Relaxed surfaces of Zr8N7 (C2/m)

Miller indices refer to the conventional cell with roughly a = 11.3 Å, b = 6.5 Å, c = 5.6 Å, beta = 109.7°. A slab's termination, or an adsorbate's site, needn't be the most stable one. Unless it was free, the lattice is the bulk crystal's, which may come from another functional.

A (20-1) slab (14 N and 16 Zr atoms), relaxed in RPBE with the first 15 atoms held:
30
Lattice="6.543 0 0 -3.2715 6.5203 0 0 0 22.0197" pbc="T T F"
N 1.635 1.625 6.242
N 4.908 1.625 6.242
N -1.634 4.902 6.232
N 1.634 4.902 6.232
Zr 3.272 0.002 6.345
Zr 0 0 6.439
Zr 3.272 3.239 6.426
Zr 0 3.293 6.426
N 0 0 8.633
Zr 1.592 1.669 8.641
Zr 4.951 1.669 8.641
N 0 3.252 8.635
N 3.272 3.268 8.631
Zr -1.679 4.851 8.625
Zr 1.679 4.851 8.625
Zr 3.272 3.247 10.848
Zr 0 3.269 10.92
Zr 3.272 6.511 10.887
Zr 3.272 0.009 11.017
N 1.626 1.625 10.976
N 4.917 1.625 10.976
N -1.64 4.889 10.975
N 1.64 4.889 10.975
Zr 1.568 1.577 13.15
Zr 4.975 1.577 13.15
Zr -1.564 4.95 13.158
Zr 1.564 4.95 13.158
N 3.272 0.013 13.322
N 0 3.269 13.31
N 3.272 6.514 13.294

A (20-1) slab (14 N and 16 Zr atoms), relaxed in RPBE with the first 15 atoms held:
30
Lattice="6.543 0 0 -3.2715 6.5203 0 0 0 22.0197" pbc="T T F"
N 3.272 0.005 6.203
N 0 3.264 6.202
N 3.272 6.507 6.205
Zr 1.569 1.571 6.37
Zr 4.974 1.571 6.37
Zr -1.564 4.942 6.367
Zr 1.564 4.942 6.367
Zr 3.272 0.001 8.504
N 1.632 1.624 8.573
N 4.911 1.624 8.573
Zr 0 3.248 8.575
Zr 3.272 3.246 8.641
N -1.636 4.884 8.573
N 1.636 4.884 8.573
Zr -3.272 6.519 8.57
N 0 0.002 10.897
Zr 1.61 1.647 10.864
Zr 4.933 1.647 10.864
N 0 3.229 10.911
N 3.272 3.272 10.901
Zr -1.67 4.86 10.867
Zr 1.67 4.86 10.867
Zr 3.272 3.236 13.086
Zr 0 3.284 13.09
Zr 3.272 6.512 13.077
Zr 0 6.516 13.161
N 1.633 1.621 13.269
N 4.91 1.621 13.269
N -1.635 4.894 13.275
N 1.635 4.894 13.275

A (20-1) slab with H added as an adsorbate (1 H, 14 N and 16 Zr atoms), relaxed in RPBE with the first 15 atoms held:
31
Lattice="6.543 0 0 -3.2715 6.5203 0 0 0 22.0197" pbc="T T F"
N 1.635 1.625 6.242
N 4.908 1.625 6.242
N -1.634 4.902 6.232
N 1.634 4.902 6.232
Zr 3.272 0.002 6.345
Zr 0 0 6.439
Zr 3.272 3.239 6.426
Zr 0 3.293 6.426
N 0 0 8.633
Zr 1.592 1.669 8.641
Zr 4.951 1.669 8.641
N 0 3.252 8.635
N 3.272 3.268 8.631
Zr -1.679 4.851 8.625
Zr 1.679 4.851 8.625
Zr 3.272 3.247 10.847
Zr 0 3.264 10.92
Zr 3.271 6.506 10.875
Zr 3.271 0.007 11.012
N 1.627 1.617 10.973
N 4.916 1.617 10.973
N -1.637 4.889 10.969
N 1.637 4.889 10.969
Zr 1.562 1.569 13.147
Zr 4.981 1.57 13.147
H 3.272 3.248 13.109
Zr -1.558 4.944 13.152
Zr 1.558 4.945 13.152
N 3.271 0.007 13.312
N 0 3.27 13.321
N 3.271 6.512 13.3

A (20-1) slab with H added as an adsorbate (1 H, 14 N and 16 Zr atoms), relaxed in RPBE with the first 15 atoms held:
31
Lattice="6.543 0 0 -3.2715 6.5203 0 0 0 22.0197" pbc="T T F"
N 1.635 1.625 6.242
N 4.908 1.625 6.242
N -1.634 4.902 6.232
N 1.634 4.902 6.232
Zr 3.272 0.002 6.345
Zr 0 0 6.439
Zr 3.272 3.239 6.426
Zr 0 3.293 6.426
N 0 0 8.633
Zr 1.592 1.669 8.641
Zr 4.951 1.669 8.641
N 0 3.252 8.635
N 3.272 3.268 8.631
Zr -1.679 4.851 8.625
Zr 1.679 4.851 8.625
Zr -0.007 3.258 10.925
Zr 3.282 3.258 10.857
Zr 3.265 6.507 10.889
Zr 3.264 0.015 11.015
N 1.623 1.628 10.97
N 4.908 1.623 10.989
N -1.64 4.89 11.003
N 1.629 4.887 10.962
Zr 1.549 1.535 13.126
Zr 1.546 4.984 13.129
Zr 4.95 1.664 13.212
Zr -1.591 4.855 13.23
N 3.241 0.003 13.322
N 0.109 3.269 13.258
N 3.248 6.515 13.3
H 4.303 3.248 14.458

A (20-1) slab with H added as an adsorbate (1 H, 14 N and 16 Zr atoms), relaxed in RPBE with the first 15 atoms held:
31
Lattice="6.543 0 0 -3.2715 6.5203 0 0 0 22.0197" pbc="T T F"
N 3.272 0.005 6.203
N 0 3.264 6.202
N 3.272 6.507 6.205
Zr 1.569 1.571 6.37
Zr 4.974 1.571 6.37
Zr -1.564 4.942 6.367
Zr 1.564 4.942 6.367
Zr 3.272 0.001 8.504
N 1.632 1.624 8.573
N 4.911 1.624 8.573
Zr 0 3.248 8.575
Zr 3.272 3.246 8.641
N -1.636 4.884 8.573
N 1.636 4.884 8.573
Zr -3.272 6.519 8.57
N 0 0.006 10.923
Zr 1.624 1.667 10.873
Zr 4.919 1.667 10.873
N 0 3.23 10.926
N 3.272 3.268 10.899
Zr -1.68 4.839 10.871
Zr 1.68 4.839 10.871
Zr 0 0 13.091
Zr 0 3.278 13.115
N 1.609 1.617 13.227
N 4.934 1.617 13.227
N -1.626 4.914 13.249
N 1.626 4.914 13.249
Zr 0 6.518 13.16
Zr 3.272 3.265 13.321
H 3.272 3.204 15.248

A (20-1) slab with N added as an adsorbate (15 N and 16 Zr atoms), relaxed in RPBE with the first 15 atoms held:
31
Lattice="6.543 0 0 -3.2715 6.5203 0 0 0 22.0197" pbc="T T F"
N 1.635 1.625 6.242
N 4.908 1.625 6.242
N -1.634 4.902 6.232
N 1.634 4.902 6.232
Zr 3.272 0.002 6.345
Zr 0 0 6.439
Zr 3.272 3.239 6.426
Zr 0 3.293 6.426
N 0 0 8.633
Zr 1.592 1.669 8.641
Zr 4.951 1.669 8.641
N 0 3.252 8.635
N 3.272 3.268 8.631
Zr -1.679 4.851 8.625
Zr 1.679 4.851 8.625
Zr 0 0 10.891
Zr 0 3.247 10.908
Zr 3.272 3.276 10.907
N 1.645 1.632 10.962
N 4.899 1.633 10.962
N -1.627 4.889 10.958
N 1.627 4.888 10.958
Zr 0 6.519 11.009
Zr 1.639 1.618 13.124
Zr 4.904 1.618 13.124
Zr -1.634 4.902 13.122
Zr 1.634 4.902 13.122
N 0 0 13.295
N 3.272 0 13.322
N 3.271 3.247 13.276
N 0 3.275 13.276

A (20-1) slab with O added as an adsorbate (14 N, 1 O and 16 Zr atoms), relaxed in RPBE with the first 15 atoms held:
31
Lattice="6.543 0 0 -3.2715 6.5203 0 0 0 22.0197" pbc="T T F"
N 1.635 1.625 6.242
N 4.908 1.625 6.242
N -1.634 4.902 6.232
N 1.634 4.902 6.232
Zr 3.272 0.002 6.345
Zr 0 0 6.439
Zr 3.272 3.239 6.426
Zr 0 3.293 6.426
N 0 0 8.633
Zr 1.592 1.669 8.641
Zr 4.951 1.669 8.641
N 0 3.252 8.635
N 3.272 3.268 8.631
Zr -1.679 4.851 8.625
Zr 1.679 4.851 8.625
Zr 0 0.003 10.889
Zr 0 3.27 10.905
Zr 3.272 3.261 10.869
N 1.641 1.639 10.961
N 4.902 1.639 10.961
N -1.648 4.885 10.955
N 1.648 4.885 10.955
Zr 0 6.518 11.015
Zr 1.588 1.576 13.115
Zr 4.955 1.575 13.115
Zr -1.567 4.958 13.118
Zr 1.567 4.958 13.118
N 0 3.268 13.3
O 3.271 3.258 13.252
N 3.271 6.516 13.306
N 3.271 0.025 13.355

A (20-1) slab with OH added as an adsorbate (1 H, 14 N, 1 O and 16 Zr atoms), relaxed in RPBE with the first 15 atoms held:
32
Lattice="6.543 0 0 -3.2715 6.5203 0 0 0 22.0197" pbc="T T F"
N 1.635 1.625 6.242
N 4.908 1.625 6.242
N -1.634 4.902 6.232
N 1.634 4.902 6.232
Zr 3.272 0.002 6.345
Zr 0 0 6.439
Zr 3.272 3.239 6.426
Zr 0 3.293 6.426
N 0 0 8.633
Zr 1.592 1.669 8.641
Zr 4.951 1.669 8.641
N 0 3.252 8.635
N 3.272 3.268 8.631
Zr -1.679 4.851 8.625
Zr 1.679 4.851 8.625
Zr -0.011 3.264 10.914
Zr 3.295 3.255 10.868
Zr 3.257 6.512 10.901
Zr 3.261 0.01 11.025
N 1.623 1.63 10.965
N 4.906 1.624 10.998
N -1.642 4.894 11.007
N 1.633 4.884 10.956
Zr 1.533 1.543 13.119
Zr 1.535 4.983 13.126
N 0.093 3.269 13.206
N 3.225 0.007 13.341
Zr 4.945 1.665 13.254
Zr -1.592 4.861 13.271
N 3.23 6.52 13.3
O 4.547 3.26 14.84
H 3.613 3.259 15.117

A (20-1) slab with OH added as an adsorbate (1 H, 14 N, 1 O and 16 Zr atoms), relaxed in RPBE with the first 15 atoms held:
32
Lattice="6.543 0 0 -3.2715 6.5203 0 0 0 22.0197" pbc="T T F"
N 1.635 1.625 6.242
N 4.908 1.625 6.242
N -1.634 4.902 6.232
N 1.634 4.902 6.232
Zr 3.272 0.002 6.345
Zr 0 0 6.439
Zr 3.272 3.239 6.426
Zr 0 3.293 6.426
N 0 0 8.633
Zr 1.592 1.669 8.641
Zr 4.951 1.669 8.641
N 0 3.252 8.635
N 3.272 3.268 8.631
Zr -1.679 4.851 8.625
Zr 1.679 4.851 8.625
Zr -0.019 3.276 10.923
Zr 3.292 3.27 10.868
Zr 3.282 6.497 10.897
N 1.625 1.628 10.965
N 4.905 1.621 10.98
N -1.642 4.888 11.006
N 1.637 4.882 10.96
Zr -0.023 6.506 11.006
Zr 1.556 1.571 13.125
Zr 4.967 1.568 13.138
Zr 1.551 4.953 13.133
N 3.262 0.015 13.308
N 0.021 3.252 13.263
N 3.249 6.518 13.266
Zr -1.574 4.933 13.45
O -1.762 4.686 15.435
H -2.365 4.842 16.171
